Relaxed structures: Hf2S3

Films of Hf2S3 with (010) faces were cut to different thicknesses. Each has the bulk's composition, and bare surfaces. The in-plane lattice was held at the bulk's, and all atoms relaxed.

The (010) surface of Hf2S3 (C2/m), 5.3 Å film, relaxed in r2SCAN:
10
Lattice="6.2783 -0.0047 0 -2.0378 5.8662 0 0 0 16.6419" pbc="T T F"
S 4.289 1.399 6.467
S -0.048 4.463 6.467
Hf 0 0 6.932
Hf 3.139 -0.002 8.321
S 1.213 1.681 8.321
Hf -1.019 2.933 8.321
S 3.028 4.18 8.321
Hf 0 0 9.71
S 4.289 1.399 10.174
S -0.048 4.463 10.174

The (010) surface of Hf2S3 (C2/m), 5.3 Å film, relaxed in PBEsol:
10
Lattice="6.2198 0.0035 0 -2.0112 5.7793 0 0 0 16.6419" pbc="T T F"
S 4.237 1.392 6.466
S -0.029 4.39 6.466
Hf 0 0 6.932
Hf 3.11 0.002 8.321
S 1.211 1.672 8.321
Hf -1.006 2.89 8.321
S 2.998 4.111 8.321
Hf 0 0 9.71
S 4.237 1.392 10.176
S -0.029 4.39 10.176

The (010) surface of Hf2S3 (C2/m), 10.6 Å film, relaxed in r2SCAN:
20
Lattice="6.2783 -0.0047 0 -2.0378 5.8662 0 0 0 21.9441" pbc="T T F"
S 4.314 1.379 6.431
S -0.073 4.483 6.431
Hf 0 0 6.964
Hf 3.139 -0.002 8.282
Hf -1.019 2.933 8.314
S 1.149 1.609 8.366
S 3.091 4.252 8.366
Hf 0 0 10.093
S 4.145 1.462 10.102
S 0.095 4.4 10.102
S 1.114 1.466 11.843
S 3.126 4.395 11.843
Hf -1.019 2.933 11.851
Hf 0 0 13.63
S 4.11 1.319 13.578
S 0.13 4.542 13.578
Hf 2.12 2.931 13.662
Hf -1.019 2.933 14.98
S 0.946 1.549 15.513
S 3.295 4.312 15.513

The (010) surface of Hf2S3 (C2/m), 10.6 Å film, relaxed in PBEsol:
20
Lattice="6.2198 0.0035 0 -2.0112 5.7793 0 0 0 21.9441" pbc="T T F"
S 4.27 1.379 6.464
S -0.062 4.404 6.464
Hf 0 0 7.008
Hf 3.11 0.002 8.305
S 1.15 1.601 8.407
Hf -1.006 2.89 8.368
S 3.059 4.181 8.407
Hf 0 0 10.13
S 4.07 1.44 10.131
S 0.139 4.343 10.131
S 1.145 1.453 11.814
Hf -1.006 2.89 11.814
S 3.064 4.329 11.814
S 4.065 1.292 13.538
S 0.144 4.491 13.538
Hf 0 0 13.576
Hf 2.104 2.891 13.639
Hf -1.006 2.89 14.936
S 0.944 1.514 15.48
S 3.265 4.269 15.48

The (010) surface of Hf2S3 (C2/m), 15.9 Å film, relaxed in r2SCAN:
30
Lattice="6.2783 -0.0047 0 -2.0378 5.8662 0 0 0 27.2464" pbc="T T F"
S 4.322 1.372 6.392
S -0.081 4.489 6.392
Hf 0 0 6.928
Hf 3.139 -0.002 8.252
S 1.152 1.614 8.32
Hf -1.019 2.933 8.271
S 3.089 4.247 8.32
Hf 0 0 10.04
S 4.128 1.453 10.066
S 0.112 4.408 10.066
Hf -1.019 2.933 11.692
S 1.112 1.464 11.828
S 3.129 4.398 11.828
Hf 0 0 13.623
S 4.23 1.489 13.623
Hf 2.12 2.931 13.623
S 0.01 4.373 13.623
S 1.112 1.464 15.418
S 3.129 4.398 15.418
Hf -1.019 2.933 15.554
Hf 0 0 17.207
S 4.128 1.453 17.181
S 0.112 4.408 17.181
S 1.152 1.614 18.926
S 3.089 4.247 18.926
Hf 3.139 -0.002 18.994
Hf -1.019 2.933 18.975
Hf 0 0 20.318
S 4.322 1.372 20.855
S -0.081 4.489 20.855

The (010) surface of Hf2S3 (C2/m), 15.9 Å film, relaxed in PBEsol:
30
Lattice="6.2198 0.0035 0 -2.0112 5.7793 0 0 0 27.2464" pbc="T T F"
S 4.273 1.373 6.461
S -0.065 4.41 6.461
Hf 0 0 7.002
Hf 3.11 0.002 8.308
S 1.153 1.607 8.394
Hf -1.006 2.89 8.352
S 3.056 4.176 8.394
Hf 0 0 10.105
S 4.066 1.438 10.132
S 0.143 4.344 10.132
S 1.133 1.442 11.829
Hf -1.006 2.89 11.758
S 3.076 4.341 11.829
Hf 0 0 13.623
S 4.166 1.432 13.623
Hf 2.104 2.891 13.623
S 0.042 4.351 13.623
S 1.133 1.442 15.417
S 3.076 4.341 15.417
Hf -1.006 2.89 15.489
Hf 0 0 17.141
S 4.066 1.438 17.115
S 0.143 4.344 17.115
Hf 3.11 0.002 18.938
S 1.153 1.607 18.852
Hf -1.006 2.89 18.894
S 3.056 4.176 18.852
Hf 0 0 20.244
S 4.273 1.373 20.785
S -0.065 4.41 20.785

The (010) surface of Hf2S3 (C2/m), 21.2 Å film, relaxed in r2SCAN:
40
Lattice="6.2783 -0.0047 0 -2.0378 5.8662 0 0 0 32.5486" pbc="T T F"
S 4.322 1.374 6.354
S -0.082 4.488 6.354
Hf 0 0 6.891
Hf 3.139 -0.002 8.212
Hf -1.019 2.933 8.237
S 1.146 1.605 8.293
S 3.095 4.257 8.293
Hf 0 0 10.03
S 4.127 1.451 10.028
S 0.113 4.411 10.028
Hf -1.019 2.933 11.648
S 1.11 1.476 11.797
S 3.131 4.385 11.797
Hf 0 0 13.581
S 4.228 1.479 13.566
Hf 2.12 2.931 13.619
S 0.013 4.383 13.566
S 1.13 1.459 15.397
S 3.111 4.403 15.397
Hf -1.019 2.933 15.471
Hf 0 0 17.078
S 4.13 1.47 17.152
S 0.111 4.392 17.152
Hf 3.139 -0.002 18.93
S 1.032 1.45 18.983
Hf -1.019 2.933 18.967
S 3.209 4.412 18.983
S 4.15 1.452 20.751
S 0.091 4.409 20.751
Hf 0 0 20.9
S 1.132 1.478 22.52
Hf -1.019 2.933 22.519
S 3.108 4.384 22.52
Hf 0 0 24.312
S 4.114 1.324 24.255
Hf 2.12 2.931 24.336
S 0.127 4.538 24.255
Hf -1.019 2.933 25.657
S 0.937 1.555 26.195
S 3.303 4.307 26.195

The (010) surface of Hf2S3 (C2/m), 21.2 Å film, relaxed in PBEsol:
40
Lattice="6.2198 0.0035 0 -2.0112 5.7793 0 0 0 32.5486" pbc="T T F"
S 4.276 1.373 6.461
S -0.067 4.41 6.461
Hf 0 0 7.007
Hf 3.11 0.002 8.307
S 1.15 1.603 8.401
Hf -1.006 2.89 8.358
S 3.058 4.179 8.401
Hf 0 0 10.119
S 4.064 1.434 10.131
S 0.144 4.349 10.131
Hf -1.006 2.89 11.745
S 1.133 1.453 11.833
S 3.076 4.33 11.833
Hf 0 0 13.613
S 4.164 1.426 13.604
Hf 2.104 2.891 13.644
S 0.044 4.357 13.604
S 1.141 1.437 15.428
S 3.068 4.345 15.428
Hf -1.006 2.89 15.454
Hf 0 0 17.095
S 4.073 1.456 17.12
S 0.135 4.327 17.12
Hf 3.11 0.002 18.905
S 1.05 1.468 18.945
Hf -1.006 2.89 18.936
S 3.159 4.315 18.945
S 4.082 1.441 20.715
S 0.127 4.342 20.715
Hf 0 0 20.803
S 1.15 1.459 22.417
Hf -1.006 2.89 22.429
S 3.059 4.324 22.417
S 4.064 1.29 24.148
S 0.145 4.493 24.148
Hf 0 0 24.191
Hf 2.104 2.891 24.242
Hf -1.006 2.89 25.542
S 0.938 1.52 26.088
S 3.27 4.263 26.088
